Relaxed structures from a DFT study of these cases:
- a regular Si-Si bond with added H near the interface of SiO2 on Si(001) (model 3)
- a regular Si-Si bond near the interface of SiO2 on Si(001) (model 3)

They can include metastable forms and reference structures, such as a clean host or a free molecule. Learned potentials proposed many of the starting structures, and made any amorphous part.

A periodic cell (H6O69Si133), relaxed in r2SCAN:
208
Lattice="10.8886 0 0 0 10.8886 0 0.5359 0.1607 30.0152" pbc="T T T"
O 2.815 8.22 0.127
O 8.322 2.733 0.22
Si 4.401 4.137 0.609
Si 1.66 7.129 0.58
Si 3.935 9.342 0.601
Si 1.288 1.312 0.69
Si 7.251 1.591 0.747
Si 7.454 7.405 0.743
Si 9.142 9.127 0.72
Si 9.436 3.803 0.806
Si 2.821 5.439 1.825
Si 2.834 0.063 1.945
Si 8.326 5.547 1.944
Si 0.093 8.235 1.944
Si 5.58 8.238 1.919
Si 5.678 2.8 2.03
Si 8.302 10.873 2.071
Si 0.048 2.647 2.15
Si 4.224 6.791 3.239
Si 4.231 1.415 3.305
Si 1.492 4.116 3.299
Si 1.459 9.596 3.322
Si 6.986 4.192 3.374
Si 9.718 6.819 3.354
Si 6.844 9.594 3.386
Si 9.634 1.295 3.493
Si 2.856 8.182 4.613
Si 5.535 0.07 4.742
Si 2.86 2.767 4.67
Si 8.296 2.766 4.735
Si 0.166 5.462 4.715
Si 5.561 5.498 4.699
Si 8.283 8.196 4.668
Si 0.148 10.876 4.793
Si 1.523 6.845 6.044
Si 4.177 9.547 6.041
Si 1.506 1.405 6.069
Si 6.918 1.422 6.088
Si 4.213 4.124 6.054
Si 9.684 4.105 6.077
Si 6.933 6.852 6.06
Si 9.634 9.524 6.089
Si 8.289 0.039 7.43
Si 0.142 2.745 7.444
Si 5.566 2.778 7.434
Si 2.865 5.487 7.426
Si 8.301 5.471 7.407
Si 0.134 8.174 7.416
Si 5.562 8.215 7.415
Si 2.842 10.914 7.42
Si 4.202 1.402 8.764
Si 9.654 1.39 8.809
Si 1.508 4.111 8.786
Si 6.946 4.124 8.791
Si 4.222 6.85 8.802
Si 9.67 6.814 8.773
Si 1.474 9.554 8.78
Si 6.912 9.579 8.787
Si 5.547 0.072 10.136
Si 2.873 2.756 10.149
Si 11.027 5.453 10.137
Si 8.289 8.182 10.098
Si 8.291 2.761 10.172
Si 5.597 5.485 10.155
Si 2.842 8.214 10.154
Si 11.018 10.906 10.158
Si 1.517 1.384 11.499
Si 6.878 1.427 11.526
Si 4.246 4.117 11.518
Si 9.677 4.117 11.528
Si 1.501 6.801 11.497
Si 6.963 6.844 11.513
Si 9.623 9.524 11.472
Si 4.19 9.617 11.504
Si 11.059 2.737 12.845
Si 10.959 8.116 12.81
Si 5.58 8.251 12.797
Si 8.214 10.871 12.79
Si 2.908 5.48 12.873
Si 8.322 5.483 12.903
Si 2.85 10.954 12.93
Si 5.564 2.803 12.968
Si 9.596 1.341 14.052
Si 1.429 9.463 14.109
Si 1.563 4.085 14.213
Si 4.28 6.92 14.187
Si 6.887 9.555 14.238
Si 6.969 4.189 14.328
Si 9.664 6.821 14.314
Si 4.202 1.441 14.364
Si 10.884 10.779 15.369
Si 8.378 2.705 15.517
Si 2.814 8.204 15.502
Si 11.101 5.42 15.576
Si 5.764 5.789 15.636
Si 8.264 8.225 15.626
Si 3.049 3.004 15.743
Si 5.581 10.933 15.66
O 1.068 0.915 16.072
Si 10.112 3.673 16.769
Si 7.265 1.18 16.912
Si 4.218 4.66 16.853
Si 1.79 6.593 16.875
Si 4.001 9.66 16.873
Si 9.405 9.789 16.894
Si 0.824 2.033 17.22
O 2.339 2.632 17.235
Si 6.913 7.162 17.237
O 3.013 5.639 17.413
O 8.347 10.938 17.424
H 3.092 10.591 17.6
O 5.01 4.039 18.133
H 9.713 4.048 18.138
O 6.746 2.023 18.212
O 1.073 7.242 18.187
O 9.988 9.026 18.226
Si 5.378 8.565 18.366
O 11.195 1.229 18.527
Si 6.308 3.434 18.871
O 7.554 4.482 18.886
O 9.558 6.463 18.932
Si 10.615 7.704 18.939
Si 7.98 6.049 19.109
O 5.99 9.846 19.221
O 4.771 7.541 19.51
Si 10.916 1.249 20.116
O 5.846 3.153 20.378
O 11.04 8.139 20.438
O 9.326 1.188 20.479
O 4.669 0.815 20.738
O 0.665 2.617 20.658
O 7.709 6.347 20.698
Si 5.652 10.424 20.704
O 0.699 10.787 20.728
O 3.255 2.979 20.997
Si 4.559 7.69 21.116
Si 4.719 2.363 21.218
O 1.588 4.982 21.382
Si 10.935 9.451 21.38
O 7.038 10.907 21.357
Si 1.78 3.363 21.55
O 3.034 7.284 21.461
O 4.915 9.225 21.518
Si 8.597 0.267 21.609
O 9.354 9.725 21.634
O 5.513 6.706 21.964
Si 7.008 6.131 22.15
Si 2.33 6.091 22.297
O 6.982 4.573 22.614
O 5.212 2.535 22.754
O 0.793 9.184 22.779
O 8.754 0.987 23.039
O 1.52 2.845 23.055
O 3.478 5.266 23.09
O 7.72 6.981 23.334
O 1.348 6.709 23.414
Si 6.206 3.517 23.582
H 1.974 3.258 23.797
Si 0.67 8.075 23.944
O 10.024 7.755 24.243
O 7.214 2.585 24.432
Si 8.094 1.227 24.486
O 5.339 4.379 24.646
Si 3.921 5.14 24.629
Si 8.582 7.231 24.68
O 7.186 10.821 24.897
O 2.744 4.231 25.289
O 4.045 6.595 25.308
O 1.361 8.621 25.28
O 9.319 1.448 25.518
O 8.717 5.827 25.494
O 7.952 8.38 25.644
O 5.437 8.85 25.701
H 2.83 10.608 25.828
Si 6.884 9.573 25.897
O 0.759 2.71 26.14
Si 4.544 7.68 26.404
Si 2.148 9.454 26.42
Si 10.159 2.255 26.63
Si 2.038 3.587 26.592
O 9.358 3.63 26.97
Si 8.971 5.209 26.97
O 3.253 8.42 27.047
O 3.125 2.635 27.309
O 5.298 4.171 27.398
O 6.934 10.198 27.4
O 5.405 6.853 27.51
O 1.102 9.987 27.538
O 1.639 4.802 27.571
O 5.381 1.464 27.714
O 10.19 6.051 27.662
O 7.609 5.384 27.816
O 10.36 1.217 27.866
Si 4.575 2.837 27.99
Si 6.025 5.465 28.079
Si 6.157 0.248 28.466
Si 0.581 5.552 28.532
Si 11.026 10.79 28.558
O 9.916 9.763 29.157
O 1.377 6.753 29.265
H 7.702 7.329 29.325
O 5.099 10.21 29.274
O 7.217 0.944 29.461
O 4.417 3.131 29.577
O 10.909 4.474 29.588
H 2.342 2.407 29.702
O 5.763 5.38 29.684
O 0.955 0.354 29.875
